Relaxed structures from a DFT study of Si on Al's site at the threading mixed (a+c) dislocation in AlN (P63mc)

They can include metastable forms and reference structures, such as a clean host or a free molecule. Learned potentials proposed many of the starting structures, and made any amorphous part.

The defect in the dipole's cell (Al335N336Si, charge -1), relaxed in r2SCAN:
672
Lattice="18.421 -18.8895 1.8583 18.7425 18.8895 -2.6399 0 0 9.9566" pbc="T T T"
N 13.524 11.839 -1.651
N 22.901 11.659 -1.539
Al 27.476 7.248 -1.416
N 19.841 11.699 -1.408
N 16.712 11.757 -1.436
Al 25.935 9.862 -1.271
N 21.576 14.377 -1.264
N 15.327 14.536 -1.297
N 18.5 14.418 -1.215
Al 26.057 4.573 -1.063
Al 24.431 7.209 -1.087
Al 13.489 9.982 -1.128
Al 15.109 7.222 -0.989
Al 22.876 9.874 -0.997
Al 24.466 12.526 -1.013
N 20.409 17.1 -0.952
Al 23.032 4.517 -0.86
Al 18.26 7.219 -0.88
Al 21.367 7.202 -0.913
Al 16.655 9.931 -0.922
Al 19.79 9.896 -0.881
Al 15.137 12.681 -0.887
N 17.34 17.16 -0.926
Al 27.9 1.986 -0.774
Al 16.834 4.523 -0.8
Al 19.958 4.518 -0.779
Al 18.311 12.602 -0.765
Al 21.414 12.571 -0.808
Al 24.848 1.842 -0.703
Al 34.479 0.964 -0.618
Al 31.365 1.18 -0.644
Al 18.68 1.821 -0.592
Al 21.77 1.812 -0.627
Al 17.007 15.341 -0.552
Al 20.093 15.286 -0.551
Al 26.596 -0.798 -0.414
Al 29.55 -0.638 -0.439
N 31.921 4.725 -0.313
Al 18.928 18.011 -0.243
Al 28.407 -3.398 -0.084
Al 9.442 0.462 -0.069
Al 33.412 3.685 -0.087
N 7.097 4.422 -0.008
Al 6.556 0.784 0.062
Al 3.498 0.87 0.076
Al 13.177 -3.676 0.233
N 28.949 4.713 0.296
N 8.839 7.114 0.31
Al 5.433 3.544 0.396
N 10.38 4.283 0.49
N 27.427 7.279 0.465
N 10.413 9.954 0.474
Al 30.299 -6.023 0.571
N 8.724 -4.662 0.637
Al 8.624 3.448 0.609
Al 30.538 4.007 0.616
N 25.894 9.894 0.614
Al 11.768 -6.369 0.708
Al 7.198 6.221 0.705
N 11.968 7.137 0.666
N 7.176 -7.27 0.793
N 26.044 4.579 0.817
N 24.409 7.221 0.799
N 13.531 9.968 0.788
Al 29.004 6.446 0.879
N 15.128 7.204 0.923
N 22.853 9.893 0.895
N 24.417 12.568 0.874
Al 10.254 -9.016 0.972
Al 10.277 -3.868 1.002
N 32.713 -1.539 0.97
N 13.677 4.424 0.968
N 23.033 4.522 1.033
N 18.271 7.211 1.023
N 21.363 7.206 0.982
Al 27.467 9.026 1.04
N 16.675 9.926 0.985
N 19.786 9.906 1.019
N 15.201 12.689 1.025
N 28.023 1.984 1.121
N 16.853 4.502 1.108
N 19.971 4.508 1.121
Al 10.367 6.145 1.051
N 18.311 12.621 1.139
N 21.386 12.6 1.089
Al 8.747 -6.41 1.205
N 5.831 -4.572 1.175
N 24.865 1.874 1.191
Al 11.94 9.005 1.21
Al 32.413 -3.3 1.342
N 34.515 1.038 1.287
N 31.399 1.308 1.265
N 12.499 1.623 1.33
N 15.601 1.771 1.31
N 18.696 1.804 1.311
N 21.785 1.803 1.272
Al 25.975 6.357 1.298
N 20.064 15.326 1.348
N 29.681 -1.064 1.371
N 26.458 -0.703 1.372
Al 27.605 3.761 1.36
Al 13.555 6.274 1.427
Al 24.408 8.989 1.371
Al 13.539 11.812 1.392
N 17.022 15.368 1.352
N 7.8 -1.964 1.503
N 20.488 -0.908 1.506
N 23.534 -0.909 1.467
Al 12.159 3.453 1.543
Al 22.923 6.309 1.537
Al 15.078 9.035 1.478
N 4.737 -1.833 1.617
N 11.316 -1.325 1.632
N 14.343 -0.988 1.631
N 17.42 -0.914 1.557
Al 24.602 3.646 1.621
Al 16.714 6.321 1.602
Al 19.839 6.31 1.633
Al 18.227 9.012 1.596
Al 21.335 8.99 1.56
Al 16.716 11.719 1.629
Al 22.919 11.653 1.55
N 22.32 -14.39 1.719
N 19.201 -14.345 1.736
Al 7.391 -3.745 1.735
N 19.206 -3.615 1.737
N 22.262 -3.628 1.698
N 25.298 -3.617 1.727
N 28.037 -3.328 1.655
Al 34.312 -0.786 1.659
Al 15.32 3.591 1.717
Al 21.549 3.606 1.734
Al 19.845 11.683 1.671
N 18.893 18.058 1.655
Al 31.319 -0.532 1.81
N 9.415 0.493 1.794
Al 26.499 1.001 1.83
Al 18.45 3.615 1.767
N 33.372 3.749 1.784
Al 15.44 14.441 1.821
Al 21.573 14.356 1.822
N 16.149 -14.281 1.893
N 20.923 -11.695 1.874
N 24.074 -11.739 1.933
N 22.533 -9.033 1.927
N 20.913 -6.328 1.86
N 24.026 -6.34 1.891
N 16.157 -3.63 1.856
Al 23.392 0.907 1.887
Al 18.513 14.389 1.869
Al 18.838 -17.982 1.967
N 17.828 -11.652 1.973
N 19.417 -9 1.953
N 25.683 -9.036 2.049
N 17.828 -6.31 1.952
Al 4.406 -3.642 1.994
N 6.564 0.823 1.952
Al 14.126 0.843 2.008
N 3.519 0.899 1.975
Al 17.195 0.902 1.981
Al 20.283 0.904 1.951
Al 33.036 1.959 2.045
N 16.339 -8.979 2.125
N 27.178 -6.264 2.068
N 13.147 -3.753 2.099
Al 22.071 -1.806 2.147
Al 25.198 -1.757 2.092
Al 29.728 1.84 2.056
Al 20.392 17.074 2.127
Al 20.73 -15.298 2.224
N 14.777 -11.596 2.239
N 14.773 -6.338 2.18
Al 18.998 -1.801 2.192
Al 11.175 0.532 2.178
Al 17.333 17.122 2.158
Al 17.66 -15.267 2.307
Al 15.937 -1.819 2.276
Al 9.487 -1.474 2.335
Al 6.351 -1.012 2.288
N 5.453 3.577 2.303
Al 22.47 -12.617 2.428
N 13.269 -8.967 2.445
Al 17.72 -4.507 2.443
Al 20.77 -4.514 2.357
Al 23.838 -4.508 2.363
Si 29.098 -2.34 2.416
Al 12.896 -1.963 2.394
Al 3.256 -0.922 2.352
N 30.384 3.677 2.39
Al 19.368 -12.587 2.455
Al 20.973 -9.909 2.508
Al 19.39 -7.206 2.515
Al 22.485 -7.223 2.479
N 30.459 -6.038 2.532
Al 26.923 -4.414 2.472
N 8.635 3.446 2.497
Al 16.314 -12.544 2.64
Al 17.893 -9.885 2.615
Al 24.098 -9.929 2.551
Al 25.627 -7.199 2.575
N 11.717 -6.338 2.587
Al 14.712 -4.548 2.649
N 7.223 6.233 2.615
N 11.732 -11.583 2.661
Al 16.338 -7.202 2.687
Al 8.194 1.604 2.655
Al 5.115 1.748 2.666
Al 2.034 1.802 2.675
Al 27.252 -9.919 2.752
N 10.149 -3.656 2.773
Al 31.952 4.564 2.791
N 28.963 6.36 2.761
Al 14.842 -9.849 2.876
N 10.206 -8.987 2.854
Al 28.817 -7.044 2.86
N 27.427 8.986 2.922
Al 13.311 -12.451 3.034
Al 13.297 -7.204 3.008
N 10.421 6.138 2.974
N 8.692 -6.355 3.084
Al 11.706 -4.55 3.104
Al 7.101 4.386 3.054
N 11.982 8.974 3.128
N 32.462 -3.369 3.185
N 27.535 3.674 3.239
N 25.932 6.316 3.185
Al 11.79 -9.841 3.26
Al 30.724 -4.183 3.295
N 13.586 6.253 3.338
N 24.376 8.97 3.259
N 13.594 11.775 3.31
N 12.143 3.459 3.437
Al 29.08 4.625 3.448
N 22.891 6.284 3.432
Al 8.809 7.105 3.368
N 15.107 9.019 3.39
N 22.904 11.659 3.44
Al 10.266 -7.241 3.45
N 24.556 3.598 3.516
N 16.714 6.304 3.508
N 19.819 6.295 3.533
N 18.231 9.01 3.499
N 21.32 8.984 3.455
Al 10.385 9.936 3.524
N 16.737 11.735 3.539
N 7.293 -3.659 3.6
N 34.292 -0.742 3.551
N 15.299 3.568 3.624
N 21.504 3.579 3.634
Al 10.426 4.314 3.574
Al 27.484 7.238 3.563
N 19.848 11.697 3.57
N 31.364 -0.516 3.68
N 26.46 0.957 3.748
N 18.417 3.59 3.672
Al 11.951 7.145 3.725
Al 25.938 9.859 3.708
N 21.579 14.378 3.717
N 15.395 14.481 3.714
Al 8.844 -4.62 3.755
N 23.336 0.876 3.795
N 29.597 1.369 3.845
N 18.509 14.418 3.772
N 18.863 -17.946 3.868
Al 7.223 -7.25 3.892
N 4.345 -3.594 3.885
N 14.099 0.806 3.904
N 17.159 0.868 3.881
N 20.239 0.873 3.854
N 33.041 2.044 3.934
Al 26.068 4.575 3.92
Al 24.435 7.208 3.892
Al 13.514 9.945 3.856
N 25.173 -1.821 4.014
N 28.399 -1.782 4.005
Al 13.657 4.465 4.03
Al 15.116 7.209 3.991
Al 22.879 9.873 3.982
Al 24.467 12.525 3.965
N 20.407 17.1 4.03
N 20.745 -15.269 4.127
N 18.964 -1.836 4.091
N 22.054 -1.838 4.051
Al 32.716 -1.633 4.06
N 11.157 0.561 4.053
Al 23.038 4.516 4.121
Al 18.264 7.213 4.099
Al 21.37 7.201 4.066
Al 16.666 9.917 4.06
Al 19.794 9.894 4.099
Al 15.171 12.641 4.104
N 17.329 17.152 4.06
N 17.662 -15.229 4.202
N 15.897 -1.861 4.172
N 9.432 -1.373 4.237
N 6.295 -0.958 4.19
Al 27.897 2.012 4.211
Al 16.837 4.519 4.179
Al 19.962 4.515 4.199
Al 18.318 12.598 4.215
Al 21.417 12.571 4.171
N 22.48 -12.595 4.331
Al 5.848 -4.594 4.273
N 17.681 -4.538 4.336
N 20.758 -4.536 4.257
N 23.887 -4.532 4.272
N 12.877 -2.02 4.273
N 3.207 -0.873 4.252
Al 21.78 1.809 4.344
Al 24.861 1.834 4.262
N 19.362 -12.566 4.351
N 20.965 -9.901 4.408
N 19.363 -7.216 4.411
N 22.478 -7.228 4.383
N 27.13 -4.451 4.41
Al 26.71 -0.855 4.412
Al 29.618 -0.491 4.422
Al 34.514 0.986 4.373
Al 31.458 1.214 4.391
Al 12.504 1.688 4.4
Al 15.591 1.799 4.385
Al 18.685 1.819 4.386
Al 16.992 15.327 4.44
Al 20.093 15.285 4.432
N 16.287 -12.528 4.528
N 17.866 -9.882 4.508
N 24.107 -9.926 4.459
N 25.646 -7.211 4.489
N 14.649 -4.588 4.533
Al 23.604 -0.894 4.531
N 8.145 1.665 4.545
Al 17.378 -17.04 4.595
N 16.29 -7.223 4.576
Al 7.749 -2.038 4.603
Al 17.419 -0.891 4.636
Al 20.504 -0.893 4.584
N 1.994 1.846 4.574
N 5.076 1.794 4.565
N 27.277 -9.943 4.669
Al 4.71 -1.864 4.696
Al 11.291 -1.204 4.729
Al 14.337 -0.946 4.708
N 31.826 4.63 4.658
Al 18.917 18.008 4.736
Al 19.239 -14.375 4.819
Al 22.343 -14.414 4.793
N 14.791 -9.876 4.763
N 28.861 -7.114 4.778
Al 19.217 -3.596 4.817
Al 22.307 -3.602 4.777
Al 25.444 -3.569 4.804
N 13.237 -12.532 4.914
N 13.236 -7.238 4.891
Al 20.92 -6.307 4.938
Al 16.166 -3.605 4.942
Al 9.444 0.462 4.909
Al 33.399 3.692 4.896
Al 16.197 -14.327 4.984
Al 20.939 -11.701 4.953
Al 24.071 -11.743 5.001
Al 19.431 -8.994 5.035
Al 22.535 -9.018 5.002
Al 17.839 -6.298 5.036
Al 24.036 -6.308 4.963
N 11.62 -4.632 4.972
Al 6.558 0.785 5.041
N 7.096 4.42 4.969
Al 17.859 -11.668 5.059
N 11.741 -9.88 5.142
Al 25.67 -9.019 5.118
Al 27.192 -6.248 5.128
Al 28.73 -3.516 5.058
Al 3.504 0.871 5.056
Al 16.362 -8.985 5.216
N 30.604 -4.301 5.177
Al 13.177 -3.678 5.212
Al 14.813 -11.647 5.341
N 10.207 -7.278 5.33
Al 14.796 -6.32 5.275
N 28.985 4.627 5.31
N 8.835 7.104 5.285
Al 5.433 3.544 5.374
N 27.437 7.251 5.44
N 10.404 9.915 5.441
Al 13.309 -8.986 5.54
N 10.379 4.28 5.467
Al 30.417 -6.162 5.583
N 8.725 -4.664 5.615
Al 8.623 3.446 5.586
N 11.967 7.127 5.644
N 25.899 9.885 5.592
Al 11.768 -6.371 5.687
Al 30.529 3.808 5.746
Al 7.195 6.217 5.683
Al 11.786 -11.626 5.763
N 7.178 -7.272 5.772
N 26.056 4.556 5.801
N 24.415 7.212 5.778
N 13.528 9.948 5.774
N 32.669 -1.604 5.949
N 13.678 4.421 5.947
Al 29.012 6.393 5.856
N 15.13 7.199 5.904
N 22.854 9.891 5.874
N 24.417 12.565 5.852
Al 10.257 -9.019 5.954
Al 10.278 -3.869 5.982
N 23.043 4.509 6.012
Al 10.364 6.139 6.03
N 18.272 7.211 6.003
N 21.367 7.203 5.961
Al 27.471 9.006 6.015
N 16.672 9.926 5.967
N 19.785 9.906 5.998
N 15.163 12.661 6.01
Al 32.258 -3.459 6.121
N 27.955 1.94 6.088
N 16.855 4.501 6.087
N 19.974 4.507 6.099
N 18.297 12.62 6.116
N 21.381 12.599 6.067
Al 8.748 -6.412 6.184
N 5.832 -4.573 6.154
N 21.791 1.8 6.247
N 24.872 1.821 6.161
Al 11.934 8.989 6.192
N 26.675 -0.859 6.344
N 29.569 -0.557 6.291
N 34.499 1.033 6.278
N 31.423 1.38 6.265
N 12.5 1.621 6.308
N 15.604 1.769 6.289
N 18.699 1.803 6.289
Al 25.98 6.34 6.278
Al 24.41 8.984 6.349
N 20.034 15.322 6.33
N 16.93 15.355 6.34
N 23.598 -0.904 6.432
Al 27.608 3.718 6.366
Al 13.556 6.271 6.406
Al 13.506 11.793 6.391
N 17.342 -16.992 6.494
N 7.8 -1.965 6.482
N 17.429 -0.915 6.535
N 20.512 -0.907 6.483
Al 12.159 3.452 6.522
Al 22.928 6.302 6.515
Al 15.076 9.032 6.461
Al 21.336 8.989 6.537
Al 22.916 11.653 6.529
N 4.737 -1.833 6.596
N 11.317 -1.326 6.611
N 14.346 -0.989 6.61
Al 34.273 -0.811 6.634
Al 24.611 3.619 6.595
Al 16.715 6.32 6.581
Al 19.841 6.31 6.611
Al 18.225 9.014 6.575
Al 16.698 11.728 6.612
Al 19.836 11.686 6.649
N 18.867 18.051 6.632
N 22.32 -14.388 6.697
N 19.201 -14.342 6.715
Al 7.392 -3.746 6.714
N 19.223 -3.614 6.714
N 22.314 -3.621 6.675
N 25.436 -3.608 6.693
Al 15.321 3.59 6.695
Al 18.452 3.615 6.746
Al 21.551 3.605 6.712
Al 15.258 14.458 6.724
N 20.922 -6.322 6.837
N 16.163 -3.632 6.834
Al 31.317 -0.568 6.773
N 9.415 0.492 6.772
Al 26.471 0.959 6.793
N 33.376 3.782 6.768
Al 18.459 14.391 6.839
Al 21.555 14.357 6.799
Al 18.853 -17.978 6.948
N 16.137 -14.28 6.871
N 20.923 -11.691 6.852
N 24.073 -11.738 6.91
N 19.417 -8.998 6.931
N 22.536 -9.027 6.905
N 17.83 -6.312 6.93
N 24.047 -6.332 6.866
N 28.625 -3.499 6.935
N 6.564 0.822 6.931
Al 20.285 0.905 6.93
Al 23.38 0.906 6.876
Al 29.552 1.287 6.908
N 17.823 -11.653 6.951
N 25.684 -9.035 7.027
N 27.206 -6.294 7.027
Al 4.407 -3.642 6.974
Al 14.127 0.842 6.986
N 3.518 0.899 6.954
Al 17.197 0.902 6.959
N 16.331 -8.987 7.105
N 13.149 -3.755 7.078
Al 22.101 -1.8 7.122
Al 25.197 -1.773 7.088
Al 28.261 -1.639 7.101
Al 33.032 1.995 7.055
Al 17.292 17.117 7.126
Al 20.374 17.074 7.103
Al 20.73 -15.296 7.203
N 14.752 -11.625 7.223
N 14.772 -6.342 7.158
Al 19.012 -1.801 7.168
Al 11.175 0.532 7.157
Al 17.658 -15.26 7.287
Al 20.797 -4.507 7.332
Al 23.906 -4.498 7.334
Al 15.943 -1.82 7.254
Al 9.487 -1.473 7.313
Al 6.35 -1.013 7.266
Al 3.253 -0.922 7.332
N 5.453 3.576 7.282
Al 19.367 -12.584 7.433
Al 22.469 -12.615 7.406
N 13.263 -8.976 7.423
Al 17.73 -4.506 7.42
Al 27.05 -4.435 7.434
Al 12.898 -1.964 7.373
Al 20.975 -9.904 7.486
Al 24.098 -9.928 7.53
Al 19.395 -7.202 7.493
Al 22.495 -7.212 7.457
N 30.405 -6.189 7.472
N 8.634 3.445 7.475
N 30.415 3.748 7.524
Al 16.309 -12.545 7.622
N 11.72 -11.603 7.638
Al 17.892 -9.884 7.594
Al 25.635 -7.195 7.559
N 11.716 -6.342 7.565
Al 14.714 -4.55 7.627
Al 8.195 1.604 7.633
Al 5.115 1.747 7.645
N 7.222 6.23 7.593
Al 27.243 -9.937 7.73
Al 16.338 -7.206 7.664
Al 2.031 1.801 7.654
N 28.949 6.39 7.732
N 10.206 -8.996 7.834
N 10.148 -3.659 7.753
Al 31.965 4.632 7.784
Al 14.832 -9.865 7.853
Al 28.787 -7.119 7.855
N 27.422 8.992 7.898
Al 13.276 -12.511 8.004
Al 13.295 -7.21 7.986
Al 30.361 -4.318 8.009
N 32.171 -3.462 8.009
Al 7.1 4.385 8.032
N 10.419 6.138 7.953
N 8.692 -6.359 8.062
Al 11.706 -4.553 8.083
N 11.969 8.981 8.109
Al 11.787 -9.859 8.241
N 27.52 3.663 8.229
N 25.929 6.317 8.165
N 24.374 8.971 8.237
N 13.582 6.257 8.316
Al 8.806 7.104 8.348
Al 10.265 -7.248 8.429
N 12.143 3.459 8.415
Al 29.05 4.647 8.394
N 22.887 6.285 8.409
N 15.09 9.04 8.371
N 21.317 8.985 8.433
N 34.228 -0.779 8.521
N 24.544 3.596 8.484
N 16.708 6.31 8.487
N 19.815 6.298 8.511
N 18.222 9.018 8.478
Al 10.369 9.94 8.513
N 7.289 -3.661 8.579
N 31.286 -0.59 8.638
N 15.297 3.57 8.602
N 18.413 3.593 8.65
N 21.498 3.58 8.611
Al 10.427 4.315 8.554
Al 8.842 -4.623 8.733
N 26.421 0.962 8.69
Al 11.949 7.151 8.704
N 18.86 -17.948 8.849
N 20.231 0.874 8.831
N 23.32 0.877 8.778
N 29.529 1.247 8.8
Al 7.223 -7.257 8.87
N 4.335 -3.596 8.865
N 14.097 0.807 8.882
N 17.155 0.869 8.859
N 32.999 2.029 8.934
N 22.032 -1.836 9.019
N 25.112 -1.82 8.974
N 28.168 -1.656 8.953
Al 32.629 -1.705 9.007
N 11.155 0.561 9.032
Al 13.656 4.468 9.007
N 20.745 -15.271 9.105
N 15.894 -1.86 9.149
N 18.956 -1.835 9.066
N 17.662 -15.23 9.181
N 20.743 -4.537 9.229
N 23.84 -4.537 9.23
N 9.43 -1.373 9.215
N 6.291 -0.959 9.168
N 3.196 -0.876 9.231
N 19.364 -12.566 9.329
N 22.479 -12.597 9.309
Al 5.842 -4.595 9.251
N 17.676 -4.537 9.312
N 26.949 -4.492 9.299
N 12.876 -2.019 9.251
N 20.964 -9.902 9.385
N 24.103 -9.93 9.437
N 19.361 -7.216 9.388
N 22.47 -7.231 9.359
Al 12.502 1.689 9.378
Al 15.589 1.801 9.363
N 16.295 -12.518 9.507
N 17.869 -9.878 9.485
N 25.624 -7.221 9.47
N 14.648 -4.586 9.51
Al 23.573 -0.893 9.534
N 8.143 1.665 9.524
N 5.072 1.793 9.544
Al 17.37 -17.044 9.575
N 27.268 -9.952 9.648
N 16.292 -7.218 9.552
Al 7.746 -2.039 9.581
Al 17.414 -0.89 9.613
Al 20.492 -0.891 9.563
N 1.985 1.843 9.553
N 14.798 -9.859 9.737
Al 4.704 -1.865 9.674
Al 11.29 -1.204 9.706
Al 14.335 -0.945 9.686
Al 19.24 -14.376 9.797
Al 22.343 -14.416 9.771
N 28.798 -7.139 9.772
N 30.085 -4.313 9.822
Al 19.21 -3.595 9.794
Al 22.283 -3.601 9.752
Al 25.373 -3.572 9.788
N 13.25 -12.487 9.879
Al 20.94 -11.702 9.93
N 13.237 -7.234 9.869
Al 20.916 -6.306 9.915
Al 24.023 -6.305 9.939
N 11.62 -4.631 9.95
Al 16.164 -3.603 9.919
Al 16.207 -14.315 9.964
Al 17.865 -11.663 10.038
Al 24.07 -11.745 9.98
Al 19.433 -8.993 10.012
Al 22.533 -9.02 9.979
Al 17.84 -6.294 10.013
N 11.741 -9.871 10.121
Al 25.665 -9.022 10.094
Al 27.154 -6.223 10.106
Al 16.367 -8.977 10.192
Al 14.823 -11.625 10.309
N 10.206 -7.275 10.308
Al 14.797 -6.318 10.252
Al 13.311 -8.981 10.517
Al 11.783 -11.618 10.734
N 17.321 -17.003 11.471
